Relaxed structures from a DFT study of the etch step (*Si)3Si• + BCl3(g) → (*Si)3SiCl + BCl2(g) (the dangling bond taking Cl from BCl3) on Si(111), with one H on each top Si atom

They can include metastable forms, forms that only their symmetry keeps from distorting, and reference structures, such as a clean host or a free molecule. Many lattices were held, and may come from another functional. Learned potentials proposed many of the starting structures, and made any amorphous part.

A slab (1 B, 3 Cl, 17 H and 54 Si atoms, net moment 1 μB), relaxed in r2SCAN+rVV10 with the first 27 atoms held:
75
Lattice="11.531 0 0 -5.7655 9.9861 0 0 0 25" pbc="T T F"
H 1.922 1.11 6
H 5.765 1.11 6
H 9.609 1.11 6
H 0 4.438 6
H 3.844 4.438 6
H 7.687 4.438 6
H -1.922 7.767 6
H 1.922 7.767 6
H 5.766 7.767 6
Si 1.922 1.11 7.496
Si 5.765 1.11 7.496
Si 9.609 1.11 7.496
Si 0 4.438 7.496
Si 3.844 4.438 7.496
Si 7.687 4.438 7.496
Si -1.922 7.767 7.496
Si 1.922 7.767 7.496
Si 5.766 7.767 7.496
Si 0 0 8.28
Si 3.844 0 8.28
Si 7.687 0 8.28
Si -1.922 3.329 8.28
Si 1.922 3.329 8.28
Si 5.766 3.329 8.28
Si -3.844 6.657 8.28
Si 0 6.657 8.28
Si 3.844 6.657 8.28
Si 0 0 10.628
Si 3.842 -0.001 10.625
Si 7.688 0 10.628
Si -1.92 3.328 10.628
Si 1.924 3.329 10.633
Si 5.763 3.329 10.633
Si -3.842 6.659 10.625
Si -0.002 6.655 10.623
Si 3.843 6.654 10.633
Si 0.002 2.218 11.417
Si 3.843 2.215 11.419
Si 7.689 2.219 11.413
Si -1.922 5.548 11.413
Si 1.918 5.549 11.417
Si 5.77 5.55 11.415
Si -3.842 8.876 11.413
Si -0.002 8.872 11.402
Si 3.844 8.875 11.415
Si -0.002 8.87 13.748
Si 0.003 2.215 13.77
Si 3.843 2.219 13.778
Si 7.693 2.22 13.763
Si -1.927 5.545 13.763
Si 1.912 5.552 13.775
Si 5.769 5.551 13.771
Si -3.844 8.879 13.765
Si 3.843 8.876 13.767
Si 1.924 1.107 14.54
Si 5.771 1.101 14.502
Si 9.611 1.107 14.53
Si -0.007 4.435 14.53
Si 3.841 4.444 14.46
Si 7.685 4.436 14.534
Si -1.922 7.766 14.52
Si 1.917 7.773 14.527
Si 5.768 7.769 14.53
H 1.926 1.1 16.036
H 5.79 1.067 15.993
H 9.607 1.107 16.025
H -0.021 4.433 16.024
H 7.686 4.432 16.029
H -1.915 7.771 16.015
H 1.901 7.792 16.021
H 5.774 7.771 16.024
Cl 4.545 2.876 18.214
B 5.528 1.464 18.484
Cl 7.254 1.624 18.634
Cl -0.986 9.886 18.637

A slab (1 B, 3 Cl, 17 H and 54 Si atoms, net moment 1 μB), relaxed in r2SCAN+rVV10 with the first 27 atoms held:
75
Lattice="11.531 0 0 -5.7655 9.9861 0 0 0 25" pbc="T T F"
H 1.922 1.11 6
H 5.765 1.11 6
H 9.609 1.11 6
H 0 4.438 6
H 3.844 4.438 6
H 7.687 4.438 6
H -1.922 7.767 6
H 1.922 7.767 6
H 5.766 7.767 6
Si 1.922 1.11 7.496
Si 5.765 1.11 7.496
Si 9.609 1.11 7.496
Si 0 4.438 7.496
Si 3.844 4.438 7.496
Si 7.687 4.438 7.496
Si -1.922 7.767 7.496
Si 1.922 7.767 7.496
Si 5.766 7.767 7.496
Si 0 0 8.28
Si 3.844 0 8.28
Si 7.687 0 8.28
Si -1.922 3.329 8.28
Si 1.922 3.329 8.28
Si 5.766 3.329 8.28
Si -3.844 6.657 8.28
Si 0 6.657 8.28
Si 3.844 6.657 8.28
Si -1.921 3.328 10.629
Si 1.921 3.326 10.627
Si 5.768 3.326 10.628
Si -3.84 6.658 10.627
Si -0.001 6.656 10.624
Si 3.845 6.658 10.628
Si -5.765 9.985 10.629
Si -1.922 9.983 10.627
Si 1.923 9.985 10.629
Si 0 2.217 11.417
Si 3.844 2.217 11.409
Si 7.691 2.218 11.416
Si -1.919 5.547 11.416
Si 1.922 5.547 11.406
Si 5.769 5.547 11.407
Si -3.843 8.876 11.417
Si 0.002 8.873 11.411
Si 3.845 8.876 11.417
Si -0.001 2.216 13.768
Si 3.843 2.202 13.76
Si 7.689 2.218 13.767
Si -1.919 5.547 13.767
Si 1.914 5.55 13.755
Si 5.777 5.552 13.756
Si -3.843 8.874 13.769
Si 0.002 8.87 13.759
Si 3.846 8.876 13.769
Si 1.918 1.106 14.535
Si 5.771 1.101 14.519
Si 9.609 1.108 14.534
Si 0.001 4.434 14.532
Si 3.846 4.434 14.475
Si 7.691 4.436 14.531
Si -1.919 7.766 14.53
Si 1.925 7.765 14.529
Si 5.766 7.765 14.535
H 1.921 1.107 16.028
H 5.77 1.082 16.009
H 9.606 1.109 16.029
H 0.004 4.438 16.026
H 7.686 4.446 16.024
H -1.914 7.772 16.025
H 1.92 7.759 16.022
H 5.769 7.758 16.028
Cl 3.842 4.447 16.571
Cl 3.982 1.121 18.513
Cl 6.669 2.583 18.475
B 4.984 2.488 18.824

A slab (1 B, 3 Cl, 17 H and 54 Si atoms, net moment 1 μB), relaxed in r2SCAN+rVV10 with the first 27 atoms held:
75
Lattice="11.531 0 0 -5.7655 9.9861 0 0 0 25" pbc="T T F"
H 1.922 1.11 6
H 5.765 1.11 6
H 9.609 1.11 6
H 0 4.438 6
H 3.844 4.438 6
H 7.687 4.438 6
H -1.922 7.767 6
H 1.922 7.767 6
H 5.766 7.767 6
Si 1.922 1.11 7.496
Si 5.765 1.11 7.496
Si 9.609 1.11 7.496
Si 0 4.438 7.496
Si 3.844 4.438 7.496
Si 7.687 4.438 7.496
Si -1.922 7.767 7.496
Si 1.922 7.767 7.496
Si 5.766 7.767 7.496
Si 0 0 8.28
Si 3.844 0 8.28
Si 7.687 0 8.28
Si -1.922 3.329 8.28
Si 1.922 3.329 8.28
Si 5.766 3.329 8.28
Si -3.844 6.657 8.28
Si 0 6.657 8.28
Si 3.844 6.657 8.28
Si 3.846 0.009 10.616
Si 7.695 0.002 10.626
Si 11.527 0.002 10.626
Si 1.927 3.329 10.637
Si 5.765 3.329 10.636
Si 9.611 3.321 10.626
Si 0.012 6.65 10.618
Si 3.846 6.653 10.637
Si 7.681 6.651 10.616
Si 0 2.222 11.436
Si 3.842 2.222 11.448
Si 7.683 2.221 11.436
Si 5.763 5.548 11.447
Si -1.923 5.553 11.384
Si -3.843 8.876 11.385
Si -0.005 8.875 11.384
Si 3.841 8.875 11.436
Si 1.923 5.547 11.451
Si -1.919 5.548 13.711
Si -3.839 8.874 13.712
Si 0.001 8.874 13.71
Si 0.006 2.219 13.79
Si 3.845 2.228 13.81
Si 7.685 2.221 13.789
Si 1.932 5.542 13.814
Si 5.76 5.543 13.809
Si 3.847 8.871 13.79
Si 1.921 1.084 14.536
Si 5.762 1.084 14.534
Si 9.607 1.111 14.546
Si -0.024 4.453 14.536
Si 7.708 4.455 14.534
Si -1.923 7.768 14.484
Si 1.896 7.781 14.536
Si 5.788 7.781 14.536
Si 3.842 4.44 14.621
H 1.898 0.962 16.018
H 5.782 0.962 16.016
H 9.607 1.111 16.039
H -0.146 4.497 16.017
H 7.823 4.498 16.016
H -1.923 7.768 15.977
H 1.797 7.864 16.017
H 5.882 7.862 16.018
B 3.835 4.442 16.748
Cl 2.311 3.561 17.257
Cl 5.361 3.563 17.256
Cl 3.836 6.203 17.255

A slab (1 B, 3 Cl, 17 H and 54 Si atoms, net moment 1 μB), relaxed in r2SCAN+rVV10 with the first 27 atoms held:
75
Lattice="11.531 0 0 -5.7655 9.9861 0 0 0 25" pbc="T T F"
H 1.922 1.11 6
H 5.765 1.11 6
H 9.609 1.11 6
H 0 4.438 6
H 3.844 4.438 6
H 7.687 4.438 6
H -1.922 7.767 6
H 1.922 7.767 6
H 5.766 7.767 6
Si 1.922 1.11 7.496
Si 5.765 1.11 7.496
Si 9.609 1.11 7.496
Si 0 4.438 7.496
Si 3.844 4.438 7.496
Si 7.687 4.438 7.496
Si -1.922 7.767 7.496
Si 1.922 7.767 7.496
Si 5.766 7.767 7.496
Si 0 0 8.28
Si 3.844 0 8.28
Si 7.687 0 8.28
Si -1.922 3.329 8.28
Si 1.922 3.329 8.28
Si 5.766 3.329 8.28
Si -3.844 6.657 8.28
Si 0 6.657 8.28
Si 3.844 6.657 8.28
Si 0.001 0 10.62
Si 3.846 0.01 10.624
Si 7.689 0 10.621
Si -1.921 3.327 10.62
Si 1.93 3.332 10.635
Si 5.76 3.332 10.634
Si 3.845 6.648 10.635
Si 0.012 6.65 10.625
Si 7.68 6.651 10.624
Si 0 2.222 11.412
Si 7.684 2.221 11.412
Si -1.923 5.553 11.401
Si -3.842 8.875 11.4
Si -0.005 8.874 11.4
Si 3.842 8.875 11.413
Si 3.842 2.225 11.458
Si 1.926 5.545 11.463
Si 5.76 5.546 11.458
Si -1.92 5.546 13.736
Si -3.841 8.876 13.735
Si 0.003 8.876 13.735
Si 0.002 2.218 13.754
Si 3.845 2.24 13.824
Si 7.689 2.218 13.754
Si 1.938 5.539 13.831
Si 5.748 5.537 13.825
Si 3.847 8.875 13.754
Si 1.91 1.099 14.532
Si 5.772 1.099 14.529
Si 9.607 1.111 14.518
Si -0.019 4.436 14.534
Si 7.7 4.438 14.529
Si -1.923 7.768 14.506
Si 1.915 7.785 14.534
Si 5.77 7.783 14.532
Si 3.84 4.441 14.684
H 1.832 1.034 16.016
H 5.843 1.035 16.013
H 9.607 1.111 16.011
H -0.121 4.402 16.018
H 7.789 4.408 16.014
H -1.924 7.77 15.999
H 1.894 7.888 16.018
H 5.789 7.887 16.016
B 3.821 4.451 16.865
Cl 3.83 2.696 17.39
Cl 2.301 5.32 17.394
Cl 5.338 5.334 17.388

A slab (1 B, 3 Cl, 17 H and 54 Si atoms, net moment 1 μB), relaxed in r2SCAN+rVV10 with the first 27 atoms held:
75
Lattice="11.531 0 0 -5.7655 9.9861 0 0 0 25" pbc="T T F"
H 1.922 1.11 6
H 5.765 1.11 6
H 9.609 1.11 6
H 0 4.438 6
H 3.844 4.438 6
H 7.687 4.438 6
H -1.922 7.767 6
H 1.922 7.767 6
H 5.766 7.767 6
Si 1.922 1.11 7.496
Si 5.765 1.11 7.496
Si 9.609 1.11 7.496
Si 0 4.438 7.496
Si 3.844 4.438 7.496
Si 7.687 4.438 7.496
Si -1.922 7.767 7.496
Si 1.922 7.767 7.496
Si 5.766 7.767 7.496
Si 0 0 8.28
Si 3.844 0 8.28
Si 7.687 0 8.28
Si -1.922 3.329 8.28
Si 1.922 3.329 8.28
Si 5.766 3.329 8.28
Si -3.844 6.657 8.28
Si 0 6.657 8.28
Si 3.844 6.657 8.28
Si -0.001 0.001 10.627
Si 7.689 0 10.627
Si -1.921 3.327 10.627
Si 1.923 3.328 10.631
Si 5.767 3.328 10.631
Si -3.841 6.659 10.623
Si -0.001 6.658 10.622
Si 3.844 6.658 10.631
Si -1.921 9.984 10.622
Si 0.001 2.218 11.416
Si 3.845 2.215 11.413
Si 7.69 2.218 11.416
Si -1.921 5.548 11.403
Si 1.92 5.549 11.412
Si 5.77 5.55 11.412
Si -3.843 8.877 11.404
Si 0.001 8.875 11.403
Si 3.845 8.877 11.416
Si -1.92 5.55 13.748
Si -3.84 8.876 13.749
Si 0 8.875 13.748
Si 0.002 2.218 13.767
Si 3.846 2.21 13.771
Si 7.69 2.219 13.767
Si 1.915 5.552 13.77
Si 5.775 5.553 13.77
Si 3.846 8.876 13.768
Si 3.846 4.438 14.443
Si 1.921 1.101 14.524
Si 5.771 1.1 14.522
Si 9.612 1.109 14.528
Si -0.007 4.439 14.522
Si 7.699 4.44 14.522
Si -1.92 7.767 14.514
Si 1.919 7.773 14.523
Si 5.774 7.773 14.524
H 1.92 1.074 16.017
H 5.773 1.072 16.015
H 9.612 1.109 16.024
H -0.031 4.452 16.015
H 7.724 4.453 16.015
H -1.919 7.767 16.009
H 1.895 7.786 16.016
H 5.797 7.787 16.016
Cl 2.347 3.561 17.902
Cl 5.364 3.561 17.916
B 3.856 4.432 17.871
Cl 3.856 6.174 17.916
